Relaxed structures: R-3 ScCl3(0001) on R-3 NaBiO3(0001)

3 cells of ScCl3(0001) on 4 of NaBiO3(0001), with [01-10] along [1-210]; the film is strained by +1.5% and +1.5% in the plane and +0.0% along its normal. The learned potential PET-MAD placed the film on the substrate, for up to three pairs of terminations. DFT then relaxed up to 6 Å on each side of the interface, with the rest of the substrate held and the rest of the film rigid, and the same atoms of each slab alone.

The interface (32 Bi, 72 Cl, 32 Na, 96 O and 24 Sc atoms), relaxed in r2SCAN+rVV10:
256
Lattice="11.158 0 0 -5.579 9.6631 0 0 0 56" pbc="T T F"
Na 2.788 4.829 6.746
Na 8.367 4.829 6.746
Na -0.001 9.661 6.746
Na 5.578 9.661 6.746
O 3.466 0.036 7.474
O 9.045 0.036 7.474
O 1.089 1.809 7.475
O 6.668 1.809 7.475
O 3.814 2.981 7.474
O 9.393 2.981 7.474
O 0.677 4.868 7.474
O 6.256 4.868 7.474
O -1.7 6.64 7.475
O 3.879 6.64 7.475
O 1.025 7.812 7.474
O 6.604 7.812 7.474
Bi 0.001 3.22 8.57
Bi 5.58 3.22 8.57
Bi -2.789 8.052 8.57
Bi 2.79 8.052 8.57
Bi 2.791 1.61 8.74
Bi 8.37 1.61 8.74
Bi 0.001 6.442 8.74
Bi 5.58 6.442 8.74
O -1.004 1.847 9.845
O 4.574 1.847 9.845
O 1.691 3.036 9.845
O 7.27 3.036 9.845
O -0.684 4.776 9.846
O 4.895 4.776 9.846
O -3.794 6.679 9.845
O 1.785 6.679 9.845
O -1.099 7.868 9.845
O 4.48 7.868 9.845
O -3.473 9.608 9.846
O 2.106 9.608 9.846
Na 2.788 4.83 10.863
Na 8.367 4.83 10.863
Na -0.001 9.662 10.863
Na 5.578 9.662 10.863
Na 0 3.221 11.735
Na 5.579 3.221 11.735
Na -2.79 8.053 11.735
Na 2.789 8.053 11.735
O 3.917 0.163 12.727
O 9.496 0.163 12.727
O 0.973 1.358 12.727
O 6.552 1.358 12.727
O 3.479 3.311 12.727
O 9.058 3.311 12.727
O 1.127 4.995 12.727
O 6.707 4.995 12.727
O -1.817 6.189 12.727
O 3.762 6.189 12.727
O 0.69 8.142 12.727
O 6.268 8.142 12.727
Bi 2.789 1.611 13.738
Bi 8.369 1.611 13.738
Bi 0 6.442 13.738
Bi 5.579 6.442 13.738
Bi 0 0 14.088
Bi 5.579 0 14.088
Bi -2.79 4.832 14.088
Bi 2.79 4.832 14.088
O 1.817 0.253 15.099
O 7.396 0.253 15.099
O 4.451 1.447 15.099
O 10.031 1.447 15.099
O 2.1 3.132 15.099
O 7.679 3.132 15.099
O -0.973 5.084 15.099
O 4.607 5.084 15.099
O 1.662 6.279 15.099
O 7.241 6.279 15.099
O -0.69 7.963 15.099
O 4.889 7.963 15.099
Na 0 3.221 16.091
Na 5.579 3.221 16.091
Na -2.79 8.053 16.091
Na 2.789 8.053 16.091
Na 2.789 1.611 16.945
Na 8.369 1.611 16.945
Na 0 6.442 16.945
Na 5.579 6.442 16.945
O 0.69 1.7 17.938
O 6.268 1.7 17.938
O -1.662 3.385 17.938
O 3.917 3.385 17.938
O 0.973 4.579 17.938
O 6.552 4.579 17.938
O -2.1 6.531 17.938
O 3.479 6.531 17.938
O -4.451 8.216 17.938
O 1.127 8.216 17.938
O -1.817 9.41 17.938
O 3.762 9.41 17.938
Bi 0 0 18.948
Bi 5.579 0 18.948
Bi -2.79 4.832 18.948
Bi 2.79 4.832 18.948
Bi 0 3.221 19.299
Bi 5.579 3.221 19.299
Bi -2.79 8.053 19.299
Bi 2.789 8.053 19.299
O -0.689 1.521 20.309
O 4.889 1.521 20.309
O 1.817 3.474 20.309
O 7.396 3.474 20.309
O -1.127 4.668 20.309
O 4.451 4.668 20.309
O -3.479 6.353 20.309
O 2.1 6.353 20.309
O -0.973 8.306 20.309
O 4.606 8.306 20.309
O -3.917 9.5 20.309
O 1.662 9.5 20.309
Na 2.789 1.61 21.295
Na 8.369 1.608 21.282
Na -0.002 6.442 21.289
Na 5.577 6.44 21.291
Na 2.785 4.824 22.172
Na 8.365 4.827 22.175
Na -0.008 9.656 22.166
Na 5.58 9.658 22.169
O 3.484 0.041 23.219
O 9.058 0.041 23.191
O 1.09 1.783 23.208
O 6.663 1.782 23.197
O 3.788 2.978 23.201
O 9.377 2.976 23.189
O 0.68 4.873 23.2
O 6.257 4.876 23.196
O -1.703 6.621 23.201
O 3.882 6.616 23.194
O 0.992 7.815 23.201
O 6.579 7.815 23.212
Bi -0.006 3.213 24.304
Bi 5.574 3.216 24.298
Bi -2.796 8.041 24.313
Bi 2.784 8.042 24.288
Bi 2.784 1.605 24.485
Bi 8.366 1.605 24.462
Bi -0.01 6.43 24.476
Bi 5.573 6.43 24.48
O -1.038 1.851 25.569
O 4.547 1.862 25.576
O 1.688 3.014 25.574
O 7.28 3.016 25.552
O -0.68 4.782 25.573
O 4.906 4.781 25.574
O -3.825 6.67 25.579
O 1.758 6.679 25.557
O -1.106 7.818 25.586
O 4.469 7.826 25.57
O -3.461 9.616 25.577
O 2.125 9.617 25.556
Na 5.558 9.648 26.219
Na -0.002 9.652 26.167
Na 2.787 4.838 26.279
Na 8.365 4.814 26.329
Cl 8.603 0.131 28.812
Cl -0.533 3.039 28.789
Cl 6.564 3.036 28.782
Cl 3.015 3.317 28.783
Cl 0.975 6.266 28.786
Cl 5.06 6.268 28.766
Cl -2.556 6.573 28.787
Cl -4.543 9.535 28.848
Cl -0.603 9.536 28.878
Sc 6.753 1.018 30.225
Sc 10.445 1.018 30.229
Sc 1.148 4.214 30.191
Sc 4.884 4.222 30.179
Sc -0.697 7.421 30.217
Sc 6.726 7.429 30.197
Cl 8.594 1.919 31.638
Cl 1.008 2.172 31.622
Cl 5.037 2.178 31.615
Cl 3.017 5.121 31.581
Cl -0.553 5.366 31.613
Cl 6.586 5.376 31.597
Cl -2.569 8.305 31.617
Cl 1.015 8.598 31.605
Cl 5.023 8.593 31.603
Cl 1.159 0.112 34.648
Cl -0.877 3.034 34.644
Cl 3.191 3.034 34.645
Cl 6.737 3.333 34.648
Cl -2.388 6.255 34.645
Cl 4.702 6.255 34.644
Cl 1.158 6.554 34.648
Cl -0.877 9.476 34.644
Cl 3.191 9.476 34.645
Sc 3.018 0.988 36.061
Sc 10.455 0.988 36.063
Sc 4.876 4.209 36.063
Sc 8.597 4.209 36.061
Sc -0.703 7.43 36.063
Sc 3.018 7.43 36.061
Cl 1.157 1.866 37.475
Cl 4.706 2.161 37.476
Cl 8.767 2.158 37.475
Cl 6.736 5.087 37.475
Cl -0.873 5.382 37.476
Cl 3.188 5.379 37.475
Cl 1.157 8.308 37.475
Cl -2.391 8.6 37.475
Cl 4.706 8.603 37.476
Cl 4.878 0.112 40.518
Cl 2.842 3.034 40.515
Cl 6.91 3.034 40.515
Cl -0.701 3.333 40.518
Cl -2.737 6.255 40.515
Cl 1.331 6.255 40.515
Cl 4.878 6.554 40.518
Cl -4.248 9.476 40.515
Cl 2.842 9.476 40.515
Sc 3.017 0.988 41.934
Sc 6.737 0.988 41.931
Sc 1.158 4.209 41.931
Sc 8.596 4.209 41.934
Sc 3.017 7.43 41.934
Sc 6.737 7.43 41.931
Cl 4.876 1.866 43.346
Cl 1.328 2.158 43.346
Cl 8.425 2.161 43.347
Cl -0.703 5.087 43.346
Cl 2.846 5.382 43.347
Cl 6.907 5.379 43.346
Cl 4.876 8.308 43.346
Cl -2.733 8.603 43.347
Cl 1.329 8.6 43.346
Cl 8.596 0.091 46.413
Cl -0.547 3.04 46.411
Cl 6.574 3.039 46.41
Cl 3.017 3.312 46.413
Cl 0.995 6.26 46.41
Cl 5.032 6.261 46.411
Cl -2.562 6.533 46.413
Cl -4.584 9.481 46.41
Cl -0.547 9.482 46.411
Sc 6.732 0.984 47.816
Sc 10.452 0.983 47.814
Sc 1.153 4.205 47.816
Sc 4.873 4.204 47.814
Sc -0.706 7.425 47.814
Sc 6.732 7.426 47.816
Cl 8.592 1.867 49.225
Cl 0.988 2.157 49.225
Cl 5.042 2.152 49.224
Cl 3.013 5.088 49.225
Cl -0.537 5.373 49.224
Cl 6.567 5.378 49.225
Cl -2.566 8.309 49.225
Cl 0.988 8.599 49.225
Cl 5.042 8.595 49.224

The strained slab of R-3 ScCl3(0001) alone (72 Cl and 24 Sc atoms), relaxed in r2SCAN+rVV10:
96
Lattice="11.158 0 0 -5.579 9.6631 0 0 0 33.6" pbc="T T F"
Cl 8.594 0.087 6.576
Cl -0.541 3.021 6.576
Cl 6.567 3.023 6.576
Cl 3.015 3.309 6.575
Cl 0.988 6.245 6.575
Cl 5.037 6.242 6.578
Cl -2.565 6.53 6.577
Cl -4.591 9.465 6.576
Cl -0.541 9.463 6.577
Sc 6.735 0.969 7.987
Sc 10.454 0.972 7.987
Sc 1.154 4.193 7.986
Sc 4.873 4.191 7.988
Sc -0.707 7.414 7.989
Sc 6.732 7.41 7.987
Cl 8.59 1.863 9.391
Cl 0.997 2.137 9.391
Cl 5.031 2.13 9.388
Cl 3.011 5.085 9.389
Cl -0.549 5.351 9.388
Cl 6.576 5.358 9.392
Cl -2.569 8.306 9.391
Cl 0.998 8.578 9.391
Cl 5.029 8.573 9.387
Cl 1.157 0.095 12.448
Cl -0.879 3.017 12.444
Cl 3.189 3.017 12.445
Cl 6.736 3.316 12.448
Cl -2.39 6.238 12.445
Cl 4.7 6.238 12.444
Cl 1.157 6.537 12.448
Cl -0.879 9.459 12.444
Cl 3.189 9.459 12.445
Sc 3.016 0.971 13.861
Sc 10.454 0.971 13.863
Sc 4.875 4.192 13.863
Sc 8.595 4.192 13.861
Sc -0.704 7.413 13.863
Sc 3.016 7.413 13.861
Cl 1.155 1.849 15.275
Cl 4.704 2.144 15.276
Cl 8.766 2.141 15.275
Cl 6.734 5.07 15.275
Cl -0.875 5.365 15.276
Cl 3.187 5.362 15.275
Cl 1.155 8.291 15.275
Cl -2.392 8.584 15.275
Cl 4.704 8.586 15.276
Cl 4.876 0.095 18.319
Cl 2.84 3.017 18.315
Cl 6.909 3.017 18.315
Cl -0.703 3.316 18.319
Cl -2.739 6.238 18.315
Cl 1.33 6.238 18.315
Cl 4.876 6.537 18.319
Cl -4.249 9.459 18.315
Cl 2.84 9.459 18.315
Sc 3.015 0.971 19.734
Sc 6.736 0.971 19.731
Sc 1.157 4.192 19.731
Sc 8.594 4.192 19.734
Sc 3.015 7.413 19.734
Sc 6.736 7.413 19.731
Cl 4.875 1.849 21.146
Cl 1.327 2.141 21.146
Cl 8.423 2.144 21.147
Cl -0.704 5.07 21.146
Cl 2.844 5.365 21.147
Cl 6.906 5.362 21.146
Cl 4.875 8.291 21.146
Cl -2.735 8.586 21.147
Cl 1.327 8.584 21.146
Cl 8.594 0.075 24.213
Cl -0.548 3.024 24.211
Cl 6.573 3.022 24.21
Cl 3.015 3.296 24.213
Cl 0.994 6.244 24.21
Cl 5.031 6.245 24.211
Cl -2.564 6.517 24.213
Cl -4.585 9.464 24.21
Cl -0.548 9.466 24.211
Sc 6.731 0.967 25.616
Sc 10.451 0.966 25.614
Sc 1.152 4.188 25.616
Sc 4.872 4.187 25.614
Sc -0.708 7.408 25.614
Sc 6.731 7.409 25.616
Cl 8.59 1.85 27.025
Cl 0.986 2.14 27.025
Cl 5.04 2.136 27.025
Cl 3.011 5.071 27.025
Cl -0.539 5.357 27.025
Cl 6.565 5.361 27.025
Cl -2.568 8.292 27.025
Cl 0.986 8.582 27.025
Cl 5.04 8.578 27.025
